Relaxed structures from a DFT study of La on Hf's site in a stack of monoclinic HfO2(010) between TiN(001) electrodes

They can include metastable forms and reference structures, such as a clean host or a free molecule. Learned potentials proposed many of the starting structures, and made any amorphous part.

A periodic cell (Hf55LaN60O112Ti60), relaxed in r2SCAN:
288
Lattice="10.59 0 0 3.6134 10.0883 0 0.1023 0.1834 29.9502" pbc="T T T"
Ti 3.298 1.368 0.03
N 10.069 4.46 0.011
Ti 8.031 4.88 0.032
N 5.965 5.288 0.031
Ti 3.901 5.794 0.003
N 12.425 6.139 0.036
Ti 6.287 7.388 0.034
Ti 8.659 9.078 0.012
N 6.584 9.461 0.028
N 9.42 0.226 0.077
Ti 7.381 0.646 0.052
N 5.315 1.069 0.074
Ti 9.707 2.345 0.08
Ti 5.71 3.16 0.061
Ti 1.484 4.096 0.071
N 10.716 8.647 0.079
Ti 4.482 9.819 0.077
Ti 12.704 8.231 0.18
N 3.273 1.488 2.092
Ti 1.217 1.907 2.105
N 9.752 2.351 2.13
Ti 7.702 2.771 2.139
N 5.646 3.179 2.118
Ti 3.589 3.611 2.08
N 1.531 4.014 2.119
Ti 10.073 4.46 2.126
N 8.013 4.868 2.111
Ti 5.958 5.287 2.118
N 3.902 5.7 2.106
N 10.378 6.547 2.135
Ti 8.325 6.966 2.135
N 6.276 7.372 2.115
Ti 4.23 7.784 2.11
N 12.742 8.224 2.149
N 8.629 9.06 2.141
Ti 6.59 9.467 2.137
N 4.518 9.894 2.13
Ti 9.434 0.26 2.166
N 7.384 0.661 2.151
Ti 5.324 1.063 2.162
Ti 12.427 6.105 2.155
Ti 10.664 8.643 2.179
Ti 3.273 1.492 4.223
N 1.221 1.913 4.211
Ti 9.754 2.342 4.236
N 7.699 2.764 4.25
Ti 5.644 3.188 4.212
N 3.591 3.592 4.216
Ti 1.532 4.023 4.228
N 5.958 5.274 4.241
N 4.213 7.795 4.234
Ti 4.519 9.891 4.235
N 9.439 0.239 4.258
Ti 7.388 0.663 4.281
N 5.331 1.077 4.256
N 10.067 4.445 4.255
Ti 8.015 4.864 4.256
Ti 3.905 5.692 4.251
N 12.435 6.121 4.262
Ti 10.376 6.544 4.292
N 8.324 6.96 4.258
Ti 6.266 7.372 4.257
Ti 12.744 8.225 4.267
N 10.687 8.649 4.286
Ti 8.636 9.05 4.277
N 6.577 9.475 4.252
Ti 5.335 1.097 6.35
N 3.278 1.486 6.331
Ti 1.231 1.923 6.301
N 9.755 2.34 6.345
Ti 3.598 3.567 6.33
N 1.538 4.018 6.348
N 3.899 5.685 6.335
N 4.524 9.898 6.342
Ti 9.451 0.242 6.36
N 7.391 0.668 6.398
Ti 7.682 2.77 6.355
N 5.643 3.175 6.394
Ti 10.072 4.444 6.397
N 8.008 4.858 6.373
Ti 5.953 5.258 6.365
Ti 12.431 6.127 6.377
N 10.38 6.545 6.388
Ti 8.327 6.947 6.384
N 6.267 7.364 6.364
Ti 4.213 7.788 6.354
N 12.749 8.229 6.362
Ti 10.682 8.65 6.42
N 8.634 9.064 6.381
Ti 6.58 9.469 6.379
Ti 3.27 1.524 8.399
N 1.233 1.923 8.365
Ti 9.802 2.285 8.401
N 3.58 3.543 8.43
Ti 1.565 3.966 8.398
Ti 7.964 4.809 8.444
Ti 3.905 5.647 8.367
Ti 10.372 6.553 8.432
Ti 6.233 7.321 8.423
N 4.212 7.775 8.446
Ti 12.824 8.277 8.407
Ti 8.61 9.092 8.408
Ti 4.519 9.922 8.412
N 9.462 0.252 8.539
Ti 7.377 0.772 8.466
N 5.335 1.079 8.481
N 7.692 2.769 8.467
N 8.339 6.96 8.546
Ti 5.628 3.16 8.605
N 10.085 4.428 8.559
N 5.937 5.261 8.586
N 12.441 6.172 8.587
N 10.67 8.68 8.604
N 6.574 9.448 8.569
O 3.141 1.408 10.413
O 3.693 5.227 10.367
O 9.957 2.272 10.504
O 8.149 4.92 10.488
O 4.523 9.914 10.482
O 7.617 0.63 10.618
O 12.106 4.231 10.587
O 6.389 7.308 10.578
O 12.66 8.36 10.565
O 5.424 3.366 10.741
O 10.435 6.585 10.668
O 8.566 8.87 10.736
Hf 10.069 4.2 10.758
Hf 10.618 8.873 10.784
Hf 6.455 9.55 10.78
Hf 12.755 6.353 10.912
Hf 9.67 0.368 11.151
Hf 8.275 6.788 11.199
Hf 5.466 5.489 11.268
Hf 3.293 3.135 11.373
O 4.205 6.894 12.136
O 6.993 5.609 12.65
O 4.097 1.569 12.743
O 4.35 4.327 12.771
O 9.68 4.293 12.805
O 11.244 9.04 12.82
O 6.324 9.107 12.799
O 3.405 9.382 12.845
O 9.183 1.561 12.92
O 12.221 6.156 12.883
O 1.897 3.243 12.96
O 9.123 7.058 13.007
La 6.178 2.521 13.057
Hf 4.681 8.08 13.705
Hf 10.732 2.879 13.91
Hf 10.915 7.323 13.944
Hf 2.939 4.933 14.19
Hf 8.294 5.316 14.228
Hf 3.794 0.196 14.257
Hf 12.675 10.102 14.27
O 5.645 1.041 14.698
O 4.468 6.27 14.796
O 10.775 1.142 14.932
O 6.903 3.899 15.079
O 1.46 3.833 15.35
O 9.794 6.262 15.255
O 5.916 8.893 15.288
O 9.482 3.759 15.369
O 3.325 8.765 15.358
O 11.296 8.781 15.368
O 8.507 8.936 15.413
O 4.081 3.84 15.471
O 7.166 6.366 15.539
O 12.393 6.36 15.466
O 8.125 1.199 15.648
O 2.861 1.25 15.658
Hf 5.549 5.185 16.225
Hf 9.994 10.176 16.326
Hf 1.131 0.105 16.408
Hf 10.88 5.119 16.505
Hf 8.125 2.899 16.77
Hf 7.316 7.971 16.789
Hf 2.892 2.917 16.873
Hf 12.646 7.93 16.877
O 6.37 1.862 17.396
O 5.572 6.88 17.444
O 1.135 1.855 17.499
O 10.995 6.844 17.619
O 4.325 4.292 17.911
O 6.945 4.298 17.857
O 9.585 4.266 17.897
O 3.465 9.319 17.872
O 6.12 9.344 17.931
O 8.782 9.332 17.907
O 11.417 9.322 17.942
O 1.67 4.296 17.972
O 3.789 1.839 18.333
O 9.035 1.845 18.297
O 2.996 6.833 18.279
O 8.263 6.867 18.257
Hf 5.543 2.909 18.946
Hf 10.804 2.883 18.994
Hf 4.704 7.909 18.96
Hf 9.974 7.935 18.984
Hf 2.977 5.13 19.44
Hf 8.22 5.133 19.392
Hf 7.413 10.185 19.409
Hf 12.664 10.203 19.411
O 5.538 1.173 20.091
O 10.793 1.156 20.06
O 4.682 6.205 20.099
O 9.931 6.203 20.114
O 6.825 3.755 20.419
O 5.961 8.808 20.43
O 1.524 3.748 20.453
O 9.452 3.741 20.54
O 3.306 8.804 20.515
O 11.247 8.809 20.473
O 4.186 3.758 20.574
O 8.617 8.812 20.561
O 2.884 1.143 20.906
O 8.166 1.151 20.946
O 7.29 6.208 20.858
O 12.627 6.212 20.904
Hf 1.122 0.143 21.545
Hf 10.889 5.147 21.545
Hf 6.42 0.132 21.588
Hf 5.615 5.136 21.571
Hf 2.899 2.844 22.026
Hf 7.311 7.913 21.971
Hf 12.628 7.945 21.989
Hf 8.231 2.858 22.079
O 1.153 1.857 22.666
O 10.935 6.835 22.73
O 5.581 6.876 22.691
O 6.464 1.802 22.809
O 9.617 4.344 23.019
O 3.448 9.396 23.02
O 1.753 4.256 23.087
O 4.328 4.281 23.103
O 6.953 4.25 23.076
O 6.125 9.338 23.054
O 11.408 9.306 23.101
O 8.734 9.351 23.093
O 8.256 6.862 23.416
O 9.271 1.833 23.528
O 3.739 1.834 23.602
O 2.956 6.963 23.56
Hf 9.946 7.907 24.146
Hf 4.708 8.105 24.124
Hf 10.89 3.039 24.184
Hf 5.471 2.899 24.252
Hf 3.009 5.214 24.523
Hf 8.182 5.147 24.57
Hf 7.354 10.071 24.608
Hf 12.613 10.106 24.624
O 5.205 1.247 25.521
O 11.875 4.809 25.457
O 4.733 6.566 25.515
O 0.925 1.855 25.637
O 9.378 3.774 25.618
O 6.804 3.916 25.588
O 9.623 6.347 25.57
O 8.562 8.716 25.597
O 11.151 8.882 25.556
O 5.866 9.055 25.599
O 4.147 3.974 25.723
O 3.303 8.876 25.665
O 7.978 1.345 25.758
Hf 10.006 10.147 26.619
Hf 6.032 5.427 26.898
Hf 10.536 4.859 27.023
Hf 7.919 2.859 27.201
Hf 8.498 7.262 27.221
Hf 4.585 8.139 27.172
Hf 1.165 1.822 27.621
O 8.128 5.058 27.731
O 6.442 7.355 27.748
O 3.19 1.815 27.811
Hf 3.723 3.745 27.768
O 9.88 2.794 27.886
O 5.843 3.51 27.889
O 1.645 4.03 27.886
O 4.13 5.927 27.853
O 10.385 6.637 27.933
O 4.504 9.979 27.94
O 8.919 9.146 27.991
O 7.341 1.076 28.058
N 4.29 7.985 29.797
N 1.292 2.056 29.9
N 7.812 2.966 29.915
N 3.695 3.784 29.893
Ti 10.501 6.742 29.946
N 8.425 7.146 29.891

A periodic cell (Hf55LaN60O112Ti60), relaxed in r2SCAN:
288
Lattice="10.59 0 0 3.6134 10.0883 0 0.1023 0.1834 29.9502" pbc="T T T"
Ti 7.355 0.628 0.05
Ti 3.273 1.351 0.024
N 10.043 4.442 0.004
Ti 8.005 4.863 0.025
N 5.939 5.269 0.021
N 12.398 6.12 0.028
Ti 6.262 7.372 0.024
Ti 8.631 9.062 0.007
N 6.557 9.443 0.019
N 9.393 0.208 0.07
N 5.289 1.052 0.066
Ti 9.681 2.327 0.072
Ti 5.685 3.14 0.054
Ti 1.46 4.075 0.065
N 10.69 8.628 0.074
Ti 4.454 9.804 0.068
Ti 12.675 8.211 0.17
N 7.354 0.638 2.143
N 3.243 1.466 2.087
Ti 1.188 1.885 2.097
N 9.723 2.328 2.122
Ti 7.672 2.749 2.13
N 5.616 3.156 2.111
Ti 3.558 3.587 2.068
N 1.501 3.991 2.114
Ti 10.044 4.436 2.119
N 7.983 4.845 2.101
Ti 5.927 5.264 2.111
N 3.871 5.677 2.092
Ti 12.397 6.082 2.147
N 10.347 6.524 2.129
Ti 8.293 6.944 2.124
N 6.245 7.35 2.103
Ti 4.199 7.762 2.101
N 12.711 8.202 2.138
N 8.599 9.038 2.133
Ti 6.56 9.445 2.127
N 4.487 9.872 2.119
Ti 9.403 0.238 2.157
Ti 5.292 1.042 2.155
Ti 10.633 8.619 2.172
N 9.404 0.211 4.247
N 5.295 1.048 4.248
Ti 3.24 1.467 4.216
N 1.188 1.886 4.206
Ti 9.719 2.314 4.23
N 7.664 2.735 4.239
Ti 5.608 3.16 4.207
N 3.555 3.565 4.209
Ti 1.499 3.993 4.221
N 10.032 4.415 4.248
Ti 7.981 4.831 4.241
N 5.923 5.246 4.22
Ti 3.868 5.664 4.235
N 8.288 6.931 4.245
Ti 6.231 7.344 4.241
N 4.177 7.768 4.215
N 6.541 9.448 4.241
Ti 4.485 9.866 4.221
Ti 7.352 0.637 4.268
N 12.399 6.093 4.251
Ti 10.338 6.513 4.282
Ti 12.706 8.198 4.255
N 10.649 8.62 4.277
Ti 8.6 9.023 4.266
Ti 9.409 0.207 6.349
Ti 5.293 1.058 6.34
N 3.24 1.455 6.327
Ti 1.197 1.891 6.299
N 9.719 2.304 6.336
Ti 7.644 2.733 6.345
Ti 3.555 3.542 6.331
N 1.5 3.983 6.343
Ti 5.914 5.224 6.332
N 3.859 5.66 6.316
N 6.226 7.331 6.345
Ti 4.17 7.763 6.324
N 12.704 8.196 6.349
N 4.483 9.867 6.33
N 7.348 0.633 6.387
N 5.603 3.14 6.386
Ti 10.038 4.404 6.387
N 7.972 4.819 6.361
Ti 12.384 6.093 6.364
N 10.337 6.509 6.374
Ti 8.286 6.909 6.37
Ti 10.635 8.617 6.41
N 8.589 9.028 6.369
Ti 6.54 9.436 6.369
Ti 3.236 1.477 8.398
N 1.199 1.883 8.374
Ti 9.758 2.235 8.388
Ti 1.552 3.918 8.394
Ti 7.922 4.761 8.434
Ti 3.882 5.642 8.353
Ti 10.298 6.509 8.411
Ti 6.193 7.258 8.394
N 4.165 7.758 8.387
Ti 12.771 8.249 8.391
Ti 8.553 9.041 8.398
Ti 4.472 9.882 8.399
N 9.408 0.21 8.527
Ti 7.323 0.737 8.455
N 5.292 1.04 8.461
N 7.65 2.727 8.456
N 3.546 3.533 8.472
N 5.906 5.214 8.497
N 8.277 6.905 8.546
N 6.522 9.387 8.548
Ti 5.571 3.151 8.556
N 10.061 4.374 8.559
N 12.373 6.134 8.555
N 10.613 8.639 8.598
O 3.747 5.694 10.332
O 3.184 1.241 10.389
O 9.874 2.196 10.486
O 8.156 4.818 10.477
O 4.453 9.84 10.475
O 7.535 0.605 10.619
O 1.546 4.188 10.618
O 10.35 6.527 10.639
O 12.584 8.314 10.578
O 6.278 7.195 10.652
O 8.488 8.769 10.724
O 5.342 3.402 10.818
Hf 10.052 4.098 10.773
Hf 12.542 6.266 10.812
Hf 10.535 8.843 10.774
Hf 6.375 9.415 10.762
Hf 9.605 0.307 11.169
Hf 8.199 6.678 11.201
Hf 3.193 2.845 11.52
Hf 5.319 5.387 11.477
O 4.226 1.484 12.712
O 1.594 2.486 12.667
O 6.995 5.452 12.675
O 4.225 6.693 12.687
O 4.073 4.22 12.785
O 9.68 4.245 12.811
O 6.311 9.145 12.834
O 11.162 9.052 12.806
O 8.986 1.525 12.926
O 12.158 6.154 12.867
O 13.965 9.387 12.873
La 6.376 2.389 12.966
O 9.084 7.007 12.991
Hf 4.72 8.223 13.845
Hf 10.759 2.858 13.922
Hf 10.881 7.347 13.928
Hf 3.151 5.352 14.225
Hf 3.83 0.223 14.282
Hf 8.308 5.296 14.272
Hf 12.646 10.122 14.305
O 5.67 1.107 14.724
O 10.717 1.162 14.982
O 1.512 3.945 15.138
O 6.93 3.905 15.13
O 4.551 6.478 15.124
O 9.808 6.292 15.265
O 9.497 3.805 15.422
O 3.345 8.839 15.418
O 11.296 8.823 15.369
O 5.962 8.971 15.364
O 8.537 8.974 15.419
O 4.103 4.03 15.491
O 12.397 6.481 15.457
O 2.876 1.332 15.627
O 7.214 6.401 15.573
O 8.133 1.227 15.689
Hf 6.399 0.134 16.348
Hf 5.633 5.206 16.337
Hf 1.145 0.181 16.462
Hf 10.93 5.137 16.462
Hf 8.161 2.934 16.795
Hf 2.956 2.993 16.829
Hf 7.359 8.008 16.831
Hf 12.661 7.984 16.91
O 6.394 1.899 17.43
O 1.164 1.951 17.467
O 5.694 6.904 17.575
O 11.032 6.866 17.626
O 6.999 4.326 17.899
O 9.646 4.315 17.915
O 1.738 4.354 17.909
O 3.496 9.374 17.912
O 8.806 9.364 17.921
O 4.385 4.33 17.951
O 6.142 9.407 17.955
O 11.439 9.363 17.962
O 3.811 1.887 18.315
O 9.072 1.883 18.317
O 3.047 6.876 18.275
O 8.329 6.894 18.269
Hf 5.573 2.935 18.979
Hf 10.838 2.93 18.995
Hf 4.736 7.954 18.992
Hf 10.008 7.959 18.994
Hf 3.821 0.148 19.422
Hf 9.078 0.158 19.434
Hf 3.007 5.174 19.442
Hf 8.264 5.169 19.418
O 5.55 1.208 20.114
O 10.827 1.198 20.062
O 9.955 6.245 20.145
O 4.679 6.253 20.142
O 1.555 3.798 20.43
O 6.854 3.787 20.446
O 11.271 8.843 20.488
O 3.327 8.851 20.542
O 5.985 8.85 20.453
O 4.208 3.794 20.59
O 9.484 3.773 20.554
O 8.637 8.848 20.568
O 2.898 1.187 20.911
O 7.301 6.247 20.858
O 12.638 6.253 20.9
O 8.182 1.186 20.959
Hf 1.138 0.18 21.562
Hf 6.438 0.152 21.605
Hf 5.633 5.169 21.588
Hf 10.916 5.175 21.56
Hf 2.92 2.88 22.036
Hf 7.331 7.947 21.981
Hf 12.646 7.975 22.001
Hf 8.245 2.891 22.09
O 1.164 1.9 22.665
O 5.608 6.904 22.712
O 10.958 6.858 22.747
O 6.477 1.826 22.819
O 9.63 4.372 23.029
O 3.465 9.428 23.039
O 1.767 4.29 23.084
O 4.342 4.308 23.117
O 6.963 4.275 23.088
O 11.422 9.333 23.112
O 6.136 9.37 23.064
O 8.747 9.373 23.103
O 8.273 6.879 23.417
O 9.28 1.857 23.536
O 3.745 1.856 23.606
O 2.976 6.982 23.558
Hf 4.719 8.128 24.135
Hf 10.897 3.066 24.19
Hf 9.955 7.921 24.156
Hf 5.479 2.913 24.259
Hf 3.021 5.238 24.536
Hf 8.182 5.167 24.579
Hf 7.355 10.089 24.623
Hf 12.625 10.131 24.636
O 5.204 1.261 25.529
O 11.877 4.81 25.459
O 4.723 6.575 25.521
O 0.896 1.845 25.63
O 9.375 3.788 25.621
O 6.803 3.926 25.593
O 9.625 6.359 25.577
O 8.561 8.725 25.597
O 11.158 8.894 25.564
O 5.868 9.068 25.611
O 4.149 3.983 25.726
O 3.3 8.879 25.673
O 7.967 1.36 25.757
Hf 10 10.148 26.621
Hf 6.018 5.423 26.905
Hf 10.529 4.86 27.025
Hf 7.906 2.859 27.205
Hf 8.484 7.263 27.223
Hf 4.564 8.13 27.183
Hf 1.143 1.812 27.613
O 8.109 5.056 27.733
O 3.168 1.799 27.797
Hf 3.708 3.727 27.763
O 4.108 5.91 27.848
O 6.424 7.35 27.751
O 9.863 2.786 27.884
O 5.826 3.498 27.885
O 1.628 4.015 27.882
O 10.369 6.635 27.935
O 4.479 9.973 27.939
O 8.903 9.145 27.988
O 7.333 1.069 28.058
N 4.261 7.968 29.778
N 1.267 2.039 29.893
N 7.787 2.95 29.909
N 3.671 3.764 29.887
Ti 3.974 5.957 29.945
Ti 10.475 6.724 29.945
N 8.399 7.13 29.883

A periodic cell (Hf55LaN60O112Ti60), relaxed in r2SCAN:
288
Lattice="10.59 0 0 3.6134 10.0883 0 0.1023 0.1834 29.9502" pbc="T T T"
Ti 3.263 1.366 0.028
N 10.033 4.453 0.017
Ti 7.995 4.874 0.029
N 5.929 5.283 0.034
Ti 3.865 5.788 0
N 12.389 6.133 0.035
Ti 10.361 6.552 -0.003
Ti 6.253 7.383 0.035
Ti 8.622 9.074 0.006
N 6.548 9.455 0.03
N 9.384 0.22 0.077
Ti 7.346 0.642 0.054
N 5.279 1.065 0.072
Ti 9.673 2.34 0.078
Ti 5.674 3.155 0.059
Ti 12.042 4.09 0.069
N 10.68 8.641 0.081
Ti 4.444 9.813 0.078
Ti 12.667 8.224 0.181
N 3.232 1.483 2.093
Ti 1.176 1.901 2.106
N 9.711 2.343 2.129
Ti 7.66 2.763 2.139
N 5.604 3.173 2.119
Ti 3.547 3.605 2.076
N 1.489 4.007 2.118
Ti 10.032 4.452 2.128
N 7.97 4.861 2.108
Ti 5.914 5.28 2.122
N 3.86 5.694 2.107
N 10.336 6.54 2.134
Ti 8.282 6.96 2.134
N 6.233 7.367 2.116
Ti 4.188 7.777 2.115
N 8.588 9.054 2.139
Ti 6.549 9.462 2.139
N 4.477 9.887 2.132
Ti 9.393 0.252 2.165
N 7.343 0.653 2.152
Ti 5.282 1.058 2.161
Ti 12.387 6.099 2.154
N 12.7 8.217 2.151
Ti 10.622 8.637 2.179
Ti 3.225 1.488 4.227
N 1.173 1.904 4.211
Ti 9.705 2.33 4.238
N 7.649 2.755 4.246
Ti 5.591 3.181 4.22
N 3.541 3.586 4.219
Ti 1.485 4.014 4.231
N 10.015 4.436 4.249
N 5.907 5.268 4.239
N 4.165 7.788 4.24
Ti 4.473 9.882 4.237
N 9.392 0.229 4.263
Ti 7.341 0.653 4.28
N 5.282 1.068 4.254
Ti 7.963 4.854 4.253
Ti 3.855 5.685 4.255
N 12.386 6.114 4.261
Ti 10.324 6.536 4.287
N 8.272 6.952 4.253
Ti 6.216 7.366 4.257
Ti 12.696 8.218 4.269
N 10.637 8.64 4.285
Ti 8.586 9.042 4.277
N 6.529 9.467 4.256
Ti 5.279 1.08 6.347
N 3.223 1.481 6.323
Ti 1.175 1.903 6.301
N 9.699 2.324 6.339
Ti 7.622 2.753 6.349
Ti 3.536 3.569 6.344
N 1.477 4.006 6.332
N 3.841 5.683 6.347
Ti 9.403 0.222 6.375
N 7.337 0.654 6.396
N 5.583 3.167 6.39
Ti 10.012 4.429 6.381
N 7.947 4.846 6.363
Ti 5.889 5.255 6.358
Ti 12.372 6.125 6.381
N 10.317 6.534 6.375
Ti 8.262 6.939 6.377
N 6.21 7.359 6.385
Ti 4.162 7.784 6.362
N 12.695 8.22 6.362
Ti 10.626 8.641 6.416
N 8.576 9.052 6.378
Ti 6.525 9.464 6.38
N 4.475 9.886 6.367
Ti 3.22 1.506 8.38
N 1.171 1.914 8.361
Ti 9.729 2.254 8.391
Ti 1.479 3.951 8.358
Ti 7.895 4.796 8.424
Ti 3.858 5.656 8.383
Ti 10.276 6.538 8.409
Ti 12.77 8.282 8.402
Ti 8.531 9.062 8.404
Ti 7.298 0.76 8.458
N 5.278 1.066 8.474
N 7.628 2.75 8.457
N 3.501 3.56 8.491
N 10.011 4.408 8.541
N 5.874 5.249 8.532
N 8.262 6.931 8.536
Ti 6.174 7.318 8.47
N 4.153 7.775 8.462
Ti 4.51 9.901 8.471
N 9.412 0.227 8.579
Ti 5.569 3.163 8.559
N 12.361 6.167 8.561
N 10.607 8.666 8.602
N 6.537 9.445 8.63
O 3.114 1.493 10.361
O 9.834 2.216 10.473
O 11.986 4.254 10.525
O 8.073 4.858 10.483
O 3.63 5.374 10.454
O 10.332 6.555 10.633
O 12.582 8.346 10.581
O 4.575 9.938 10.551
O 7.472 0.645 10.657
O 5.382 3.362 10.715
O 6.269 7.19 10.661
O 8.49 8.757 10.667
Hf 9.947 4.114 10.765
Hf 12.498 6.315 10.783
Hf 10.53 8.856 10.78
Hf 6.589 9.707 10.972
Hf 9.681 0.285 11.14
Hf 3.121 3.259 11.182
Hf 8.177 6.724 11.224
Hf 5.414 5.38 11.438
O 4.362 0.742 12.401
La 6.289 1.998 12.591
O 1.738 2.675 12.585
O 6.998 5.484 12.7
O 4.241 6.577 12.652
O 4.176 4.046 12.761
O 9.685 4.222 12.797
O 12.165 6.121 12.828
O 11.121 9.065 12.8
O 3.347 9.261 12.843
O 9.082 1.468 12.863
O 6.258 8.997 12.868
O 9.095 7.024 12.987
Hf 10.847 2.838 13.85
Hf 4.697 8.116 13.843
Hf 10.897 7.318 13.92
Hf 3.191 5.224 14.176
Hf 8.308 5.228 14.275
Hf 12.689 10.1 14.276
Hf 7.471 10.158 14.276
O 5.628 1.102 14.671
O 10.801 1.116 14.882
O 1.568 3.901 15.11
O 4.547 6.398 15.1
O 6.992 3.904 15.223
O 9.831 6.228 15.229
O 11.323 8.796 15.343
O 9.571 3.729 15.386
O 12.428 6.434 15.417
O 3.365 8.816 15.411
O 5.972 8.891 15.364
O 8.581 8.902 15.408
O 4.143 3.967 15.484
O 2.904 1.27 15.588
O 7.23 6.381 15.562
O 8.165 1.193 15.666
Hf 6.413 0.139 16.293
Hf 5.66 5.162 16.337
Hf 1.172 0.141 16.425
Hf 10.969 5.09 16.431
Hf 2.985 2.929 16.8
Hf 8.187 2.918 16.761
Hf 7.374 7.963 16.831
Hf 12.675 7.946 16.884
O 1.175 1.913 17.428
O 6.418 1.871 17.41
O 11.044 6.828 17.591
O 5.711 6.868 17.569
O 1.764 4.306 17.886
O 4.407 4.292 17.943
O 7.02 4.29 17.92
O 9.665 4.288 17.886
O 3.514 9.341 17.893
O 8.827 9.342 17.895
O 11.459 9.328 17.94
O 6.157 9.377 17.942
O 3.834 1.849 18.3
O 9.092 1.856 18.308
O 3.059 6.843 18.26
O 8.347 6.864 18.267
Hf 5.601 2.903 18.967
Hf 10.858 2.897 18.966
Hf 4.748 7.928 18.977
Hf 10.032 7.935 18.963
Hf 9.096 0.131 19.408
Hf 3.026 5.138 19.422
Hf 8.288 5.137 19.41
Hf 7.455 10.203 19.405
O 10.854 1.168 20.038
O 5.572 1.177 20.1
O 4.695 6.223 20.128
O 9.984 6.219 20.125
O 1.572 3.769 20.413
O 6.002 8.82 20.44
O 9.506 3.744 20.539
O 6.873 3.753 20.453
O 3.344 8.824 20.529
O 11.287 8.816 20.471
O 4.226 3.763 20.579
O 8.656 8.818 20.553
O 2.919 1.157 20.901
O 7.322 6.215 20.852
O 12.66 6.221 20.892
O 8.205 1.156 20.951
Hf 1.153 0.155 21.544
Hf 10.933 5.151 21.542
Hf 5.646 5.144 21.574
Hf 10.07 10.214 21.589
Hf 2.932 2.855 22.02
Hf 7.346 7.922 21.964
Hf 12.659 7.95 21.982
Hf 8.255 2.868 22.074
O 1.175 1.875 22.654
O 10.969 6.834 22.735
O 5.62 6.88 22.701
O 6.49 1.8 22.812
O 9.638 4.35 23.017
O 3.476 9.407 23.025
O 6.972 4.249 23.086
O 1.778 4.263 23.077
O 4.352 4.286 23.108
O 6.151 9.345 23.052
O 11.435 9.307 23.102
O 8.762 9.351 23.092
O 8.284 6.861 23.412
O 9.291 1.837 23.533
O 2.988 6.963 23.549
O 3.758 1.837 23.597
Hf 9.968 7.902 24.144
Hf 4.731 8.108 24.116
Hf 5.491 2.894 24.245
Hf 10.904 3.045 24.177
Hf 3.026 5.218 24.52
Hf 8.189 5.15 24.569
Hf 7.368 10.071 24.606
Hf 12.629 10.114 24.623
O 5.213 1.247 25.524
O 11.884 4.807 25.452
O 4.734 6.568 25.515
O 0.909 1.848 25.636
O 9.38 3.777 25.616
O 6.805 3.916 25.592
O 9.63 6.347 25.574
O 8.573 8.711 25.591
O 11.163 8.882 25.557
O 5.875 9.06 25.601
O 4.153 3.977 25.727
O 3.309 8.871 25.661
O 7.98 1.344 25.761
Hf 10.007 10.138 26.617
Hf 6.016 5.422 26.893
Hf 10.531 4.863 27.01
Hf 7.905 2.857 27.199
Hf 8.481 7.26 27.215
Hf 4.574 8.138 27.163
Hf 1.14 1.816 27.618
O 8.104 5.056 27.733
O 3.164 1.811 27.812
Hf 3.704 3.74 27.762
O 6.424 7.349 27.75
O 9.859 2.791 27.889
O 5.82 3.509 27.892
O 1.623 4.024 27.887
O 4.108 5.923 27.852
O 10.362 6.633 27.938
O 4.477 9.973 27.942
O 8.898 9.145 27.987
O 7.32 1.078 28.06
N 4.255 7.98 29.804
N 1.258 2.05 29.901
N 7.778 2.962 29.919
N 3.662 3.779 29.892
N 8.391 7.141 29.893
